Relaxed structures from a DFT study of a vacancy of Si next to interstitial Li in Si (Fd-3m)

They can include metastable forms, forms that only their symmetry keeps from distorting, and reference structures, such as a clean host or a free molecule. Many lattices were held, and may come from another functional. Learned potentials proposed many of the starting structures, and made any amorphous part.

A supercell with the defect (1 Li and 215 Si atoms, charge +1, net moment 2 μB), relaxed in HSE06:
216
Lattice="16.3327 0 0 0 0 16.3327 0 -16.3327 0" pbc="T T T"
Si 6.012 -4.648 0.457
Si 0.68 -15.651 0.675
Si 6.127 -15.652 0.677
Si 11.573 -15.65 0.679
Si 3.402 -12.937 0.678
Si 8.847 -12.934 0.682
Si 14.283 -12.922 0.68
Si 0.678 -10.213 0.679
Si 6.121 -10.227 0.678
Si 11.548 -10.187 0.687
Si 3.391 -7.49 0.678
Si 14.295 -7.486 0.682
Si 8.816 -7.441 0.718
Si 0.68 -4.766 0.677
Si 11.59 -4.757 0.677
Si 3.401 -2.042 0.665
Si 8.854 -2.033 0.678
Si 14.299 -2.04 0.678
Si 4.765 -14.296 2.039
Si 10.211 -14.292 2.041
Si 15.649 -14.29 2.04
Si 2.023 -11.593 2.035
Si 7.485 -11.577 2.044
Si 12.919 -11.558 2.048
Si 4.715 -8.906 2.02
Si 15.653 -8.851 2.041
Si 2.035 -6.132 2.037
Si 12.938 -6.124 2.043
Si 4.773 -3.412 2.034
Si 10.255 -3.369 2.024
Si 15.656 -3.404 2.039
Si 2.042 -0.681 2.04
Si 7.492 -0.677 2.036
Si 12.95 -0.666 2.035
Si 10.173 -8.81 2.07
Li 7.036 -5.827 2.347
Si 3.409 -15.661 3.399
Si 8.851 -15.653 3.401
Si 14.302 -15.65 3.406
Si 0.676 -12.945 3.406
Si 6.126 -12.939 3.403
Si 11.573 -12.935 3.404
Si 3.371 -10.247 3.409
Si 8.851 -10.227 3.407
Si 14.297 -10.214 3.404
Si 0.679 -7.491 3.402
Si 11.589 -7.49 3.41
Si 3.408 -4.78 3.389
Si 14.299 -4.765 3.403
Si 6.141 -2.051 3.389
Si 0.688 -2.047 3.399
Si 11.602 -2.018 3.408
Si 5.995 -7.714 3.538
Si 9.015 -4.696 3.472
Si 2.046 -14.302 4.762
Si 7.489 -14.296 4.764
Si 12.935 -14.294 4.764
Si 4.765 -11.581 4.764
Si 10.216 -11.579 4.768
Si 15.655 -11.577 4.765
Si 2.037 -8.855 4.762
Si 7.511 -8.906 4.815
Si 12.941 -8.857 4.769
Si 4.763 -6.132 4.766
Si 10.255 -6.144 4.8
Si 15.656 -6.129 4.764
Si 2.052 -3.41 4.757
Si 7.495 -3.418 4.751
Si 12.941 -3.404 4.764
Si 4.772 -0.693 4.756
Si 10.214 -0.679 4.76
Si 15.661 -0.684 4.762
Si 0.686 -15.658 6.125
Si 6.13 -15.661 6.119
Si 11.575 -15.653 6.127
Si 3.404 -12.941 6.125
Si 8.85 -12.937 6.127
Si 14.293 -12.933 6.128
Si 0.68 -10.216 6.128
Si 11.573 -10.212 6.126
Si 3.395 -7.504 6.134
Si 8.853 -7.489 6.136
Si 14.298 -7.49 6.127
Si 0.688 -4.769 6.12
Si 6.14 -4.778 6.12
Si 3.411 -2.05 6.118
Si 8.863 -2.044 6.125
Si 14.301 -2.042 6.125
Si 6.12 -10.247 6.157
Si 11.602 -4.76 6.151
Si 4.767 -14.302 7.483
Si 10.213 -14.293 7.487
Si 15.655 -14.295 7.486
Si 2.044 -11.576 7.484
Si 7.493 -11.593 7.505
Si 12.932 -11.572 7.49
Si 4.767 -8.855 7.491
Si 10.214 -8.854 7.491
Si 15.653 -8.853 7.489
Si 2.037 -6.128 7.491
Si 7.492 -6.132 7.492
Si 12.95 -6.133 7.502
Si 4.771 -3.411 7.477
Si 10.215 -3.408 7.489
Si 15.661 -3.406 7.483
Si 2.047 -0.687 7.481
Si 7.489 -0.682 7.486
Si 12.935 -0.683 7.484
Si 3.404 -15.658 8.843
Si 8.854 -15.651 8.848
Si 14.294 -15.654 8.847
Si 0.681 -12.934 8.847
Si 3.4 -10.216 8.849
Si 6.126 -7.491 8.849
Si 3.408 -4.769 8.841
Si 8.851 -4.766 8.848
Si 0.686 -2.043 8.843
Si 6.129 -2.048 8.841
Si 11.575 -2.04 8.847
Si 6.122 -12.945 8.852
Si 11.57 -12.93 8.851
Si 8.849 -10.213 8.851
Si 14.29 -10.21 8.851
Si 0.676 -7.494 8.852
Si 11.573 -7.489 8.85
Si 14.303 -4.762 8.851
Si 2.043 -14.295 10.206
Si 7.489 -14.289 10.213
Si 12.932 -14.292 10.209
Si 4.764 -11.577 10.207
Si 10.209 -11.568 10.215
Si 15.652 -11.571 10.209
Si 2.04 -8.853 10.208
Si 7.488 -8.851 10.208
Si 12.928 -8.849 10.215
Si 4.765 -6.129 10.206
Si 10.211 -6.127 10.208
Si 15.648 -6.128 10.213
Si 2.046 -3.406 10.201
Si 7.489 -3.404 10.205
Si 12.936 -3.403 10.206
Si 4.767 -0.684 10.201
Si 10.213 -0.679 10.207
Si 15.656 -0.682 10.206
Si 0.682 -15.654 11.567
Si 6.123 -15.649 11.559
Si 11.571 -15.649 11.571
Si 3.401 -12.933 11.568
Si 8.849 -12.922 11.579
Si 14.291 -12.93 11.57
Si 0.677 -10.21 11.571
Si 6.124 -10.213 11.564
Si 11.566 -10.206 11.578
Si 3.401 -7.49 11.563
Si 8.847 -7.486 11.566
Si 14.283 -7.488 11.579
Si 0.677 -4.762 11.557
Si 6.126 -4.765 11.562
Si 11.574 -4.763 11.564
Si 3.404 -2.043 11.561
Si 8.851 -2.04 11.562
Si 14.294 -2.04 11.568
Si 4.764 -14.294 12.926
Si 10.209 -14.286 12.933
Si 15.653 -14.292 12.93
Si 2.039 -11.572 12.929
Si 7.48 -11.558 12.943
Si 12.927 -11.567 12.934
Si 4.759 -8.857 12.92
Si 10.2 -8.839 12.941
Si 15.646 -8.849 12.933
Si 2.025 -6.133 12.909
Si 7.485 -6.124 12.922
Si 12.92 -6.119 12.941
Si 4.765 -3.404 12.92
Si 10.218 -3.398 12.919
Si 15.656 -3.403 12.925
Si 2.045 -0.683 12.926
Si 7.494 -0.665 12.91
Si 12.933 -0.677 12.928
Si 3.402 -15.653 14.287
Si 8.849 -15.65 14.288
Si 14.291 -15.649 14.291
Si 0.678 -12.93 14.291
Si 6.125 -12.935 14.289
Si 11.566 -12.922 14.295
Si 3.402 -10.212 14.289
Si 8.842 -10.186 14.313
Si 14.283 -10.206 14.295
Si 0.678 -7.489 14.289
Si 6.12 -7.491 14.271
Si 11.551 -7.481 14.31
Si 3.373 -4.759 14.255
Si 8.853 -4.759 14.269
Si 14.298 -4.763 14.287
Si 0.681 -2.04 14.286
Si 6.121 -2.014 14.256
Si 11.574 -2.041 14.288
Si 2.041 -14.293 15.648
Si 7.488 -14.292 15.65
Si 4.76 -11.579 15.645
Si 2.037 -8.854 15.647
Si 4.718 -6.15 15.595
Si 15.653 -6.127 15.65
Si 2.039 -3.408 15.646
Si 7.513 -3.357 15.595
Si 12.942 -3.398 15.644
Si 4.769 -0.679 15.647
Si 10.215 -0.677 15.646
Si 15.655 -0.679 15.648
Si 12.928 -14.286 15.652
Si 10.199 -11.558 15.662
Si 15.647 -11.568 15.652
Si 7.459 -8.808 15.691
Si 12.92 -8.839 15.662
Si 10.178 -6.096 15.684

A supercell with the defect (1 Li and 215 Si atoms, charge +1), relaxed in HSE06:
216
Lattice="16.3327 0 0 0 0 16.3327 0 -16.3327 0" pbc="T T T"
Si 11.568 -15.652 0.681
Si 0.682 -15.65 0.684
Si 6.133 -15.646 0.686
Si 3.405 -12.924 0.681
Si 8.848 -12.928 0.679
Si 14.291 -12.929 0.679
Si 0.683 -10.203 0.679
Si 6.124 -10.206 0.681
Si 11.567 -10.208 0.679
Si 3.4 -7.484 0.683
Si 8.845 -7.486 0.682
Si 14.285 -7.497 0.688
Si 0.68 -4.766 0.685
Si 6.121 -4.764 0.684
Si 11.564 -4.769 0.686
Si 3.404 -2.041 0.685
Si 8.833 -2.047 0.694
Si 14.288 -2.043 0.686
Si 4.767 -14.286 2.039
Si 10.208 -14.288 2.039
Si 15.653 -14.287 2.04
Si 2.044 -11.561 2.039
Si 7.486 -11.567 2.041
Si 12.93 -11.566 2.039
Si 4.763 -8.844 2.042
Si 10.207 -8.847 2.042
Si 15.652 -8.845 2.047
Si 2.041 -6.123 2.047
Si 7.483 -6.124 2.043
Si 12.927 -6.13 2.043
Si 4.761 -3.402 2.047
Si 10.203 -3.406 2.044
Si 15.651 -3.404 2.043
Si 2.043 -0.678 2.042
Si 7.479 -0.679 2.048
Si 12.927 -0.68 2.042
Si 3.407 -15.647 3.396
Si 8.841 -15.646 3.395
Si 14.29 -15.649 3.396
Si 0.682 -12.922 3.395
Si 6.125 -12.925 3.402
Si 11.567 -12.925 3.398
Si 3.402 -10.201 3.405
Si 8.846 -10.206 3.403
Si 14.287 -10.202 3.4
Si 0.68 -7.479 3.41
Si 6.122 -7.483 3.404
Si 11.565 -7.487 3.406
Si 3.399 -4.761 3.408
Si 8.843 -4.764 3.406
Si 14.289 -4.766 3.4
Si 0.679 -2.039 3.399
Si 6.121 -2.042 3.406
Si 11.564 -2.042 3.398
Si 2.05 -14.279 4.749
Si 10.191 -0.685 4.747
Si 7.488 -14.286 4.76
Si 12.929 -14.29 4.757
Si 4.764 -11.562 4.763
Si 10.21 -11.566 4.763
Si 15.658 -11.556 4.752
Si 2.04 -8.84 4.768
Si 7.485 -8.844 4.764
Si 12.93 -8.845 4.766
Si 4.759 -6.121 4.768
Si 10.204 -6.125 4.766
Si 15.646 -6.114 4.773
Si 2.036 -3.393 4.769
Si 7.48 -3.402 4.766
Si 12.924 -3.408 4.755
Si 4.766 -0.67 4.761
Si 15.651 -0.676 4.755
Si 0.69 -15.643 6.098
Si 6.131 -15.647 6.12
Si 11.54 -15.644 6.094
Si 3.405 -12.925 6.122
Si 8.846 -12.924 6.122
Si 14.286 -12.912 6.102
Si 0.68 -10.203 6.125
Si 6.122 -10.201 6.125
Si 11.568 -10.207 6.125
Si 3.397 -7.475 6.13
Si 8.844 -7.484 6.127
Si 14.29 -7.484 6.127
Si 6.119 -4.761 6.128
Si 11.567 -4.763 6.125
Si 0.677 -4.743 6.137
Si 3.41 -2.037 6.117
Si 8.842 -2.041 6.123
Si 14.285 -2.042 6.105
Si 15.676 -14.269 7.45
Si 12.889 -0.7 7.44
Si 4.777 -14.279 7.477
Si 10.204 -14.293 7.483
Si 2.045 -11.564 7.482
Si 7.488 -11.561 7.483
Si 12.934 -11.569 7.486
Si 4.759 -8.84 7.487
Si 10.209 -8.844 7.486
Si 15.652 -8.844 7.486
Si 2.032 -6.11 7.494
Si 7.48 -6.123 7.487
Si 12.929 -6.122 7.486
Si 4.758 -3.393 7.491
Si 10.2 -3.406 7.482
Si 15.635 -3.363 7.509
Si 2.054 -0.65 7.473
Si 7.485 -0.678 7.484
Si 14.204 -15.582 8.683
Si 8.843 -15.65 8.845
Si 3.428 -15.644 8.838
Si 0.682 -12.922 8.845
Si 6.132 -12.922 8.845
Si 11.57 -12.934 8.837
Si 3.402 -10.203 8.847
Si 8.849 -10.204 8.844
Si 14.292 -10.205 8.846
Si 0.678 -7.483 8.849
Si 6.116 -7.479 8.846
Si 11.569 -7.485 8.848
Si 8.842 -4.766 8.847
Si 14.293 -4.763 8.85
Si 3.388 -4.742 8.849
Si 0.708 -1.998 8.812
Si 6.128 -2.039 8.848
Si 11.552 -2.04 8.845
Si 2.082 -14.264 10.184
Si 7.487 -14.287 10.207
Si 12.942 -14.31 10.212
Si 4.776 -11.555 10.202
Si 10.209 -11.57 10.21
Si 15.655 -11.565 10.205
Si 2.041 -8.844 10.208
Si 7.48 -8.845 10.208
Si 12.93 -8.847 10.208
Si 4.754 -6.114 10.214
Si 10.188 -6.143 10.205
Si 15.649 -6.125 10.21
Si 2.015 -3.36 10.225
Si 7.484 -3.404 10.208
Si 12.883 -3.442 10.19
Si 4.772 -0.676 10.209
Si 10.196 -0.682 10.208
Li 15.454 -0.586 10.484
Si 11.561 -15.66 11.565
Si 6.131 -15.649 11.57
Si 3.426 -12.91 11.573
Si 8.848 -12.929 11.569
Si 14.302 -12.937 11.558
Si 0.681 -10.205 11.568
Si 6.127 -10.202 11.573
Si 11.573 -10.212 11.567
Si 3.4 -7.483 11.57
Si 8.839 -7.497 11.574
Si 14.289 -7.487 11.57
Si 0.677 -4.763 11.566
Si 6.127 -4.766 11.571
Si 11.536 -4.791 11.577
Si 3.422 -2.041 11.574
Si 8.841 -2.043 11.572
Si 0.862 -15.56 11.672
Si 14.092 -2.239 11.762
Si 4.77 -14.29 12.93
Si 10.208 -14.29 12.929
Si 15.649 -14.306 12.922
Si 2.041 -11.569 12.926
Si 7.488 -11.566 12.93
Si 12.934 -11.577 12.925
Si 10.21 -8.852 12.93
Si 4.761 -8.845 12.93
Si 15.652 -8.847 12.93
Si 2.041 -6.122 12.93
Si 7.484 -6.13 12.933
Si 12.929 -6.128 12.931
Si 4.772 -3.408 12.936
Si 10.198 -3.405 12.934
Si 7.485 -0.68 12.933
Si 15.669 -3.439 12.975
Si 2.09 -0.699 12.974
Si 12.881 -0.673 12.978
Si 8.846 -15.651 14.292
Si 14.295 -15.66 14.298
Si 3.434 -15.644 14.321
Si 0.689 -12.932 14.292
Si 6.129 -12.925 14.292
Si 11.572 -12.932 14.288
Si 3.402 -10.207 14.291
Si 8.848 -10.208 14.292
Si 14.293 -10.212 14.287
Si 0.679 -7.485 14.29
Si 6.121 -7.487 14.294
Si 11.568 -7.49 14.292
Si 3.402 -4.763 14.292
Si 8.841 -4.769 14.296
Si 14.282 -4.79 14.323
Si 11.531 -2.052 14.328
Si 0.682 -2.039 14.308
Si 6.128 -2.042 14.295
Si 12.93 -8.852 15.65
Si 2.044 -14.292 15.656
Si 7.488 -14.288 15.651
Si 12.931 -14.29 15.652
Si 4.764 -11.566 15.65
Si 10.209 -11.57 15.651
Si 15.65 -11.569 15.652
Si 2.041 -8.844 15.65
Si 7.485 -8.847 15.653
Si 4.761 -6.125 15.655
Si 10.207 -6.128 15.652
Si 15.655 -6.143 15.671
Si 2.045 -3.406 15.659
Si 7.483 -3.406 15.656
Si 12.926 -3.405 15.662
Si 4.781 -0.685 15.67
Si 10.184 -0.676 15.675
Si 15.652 -0.682 15.663
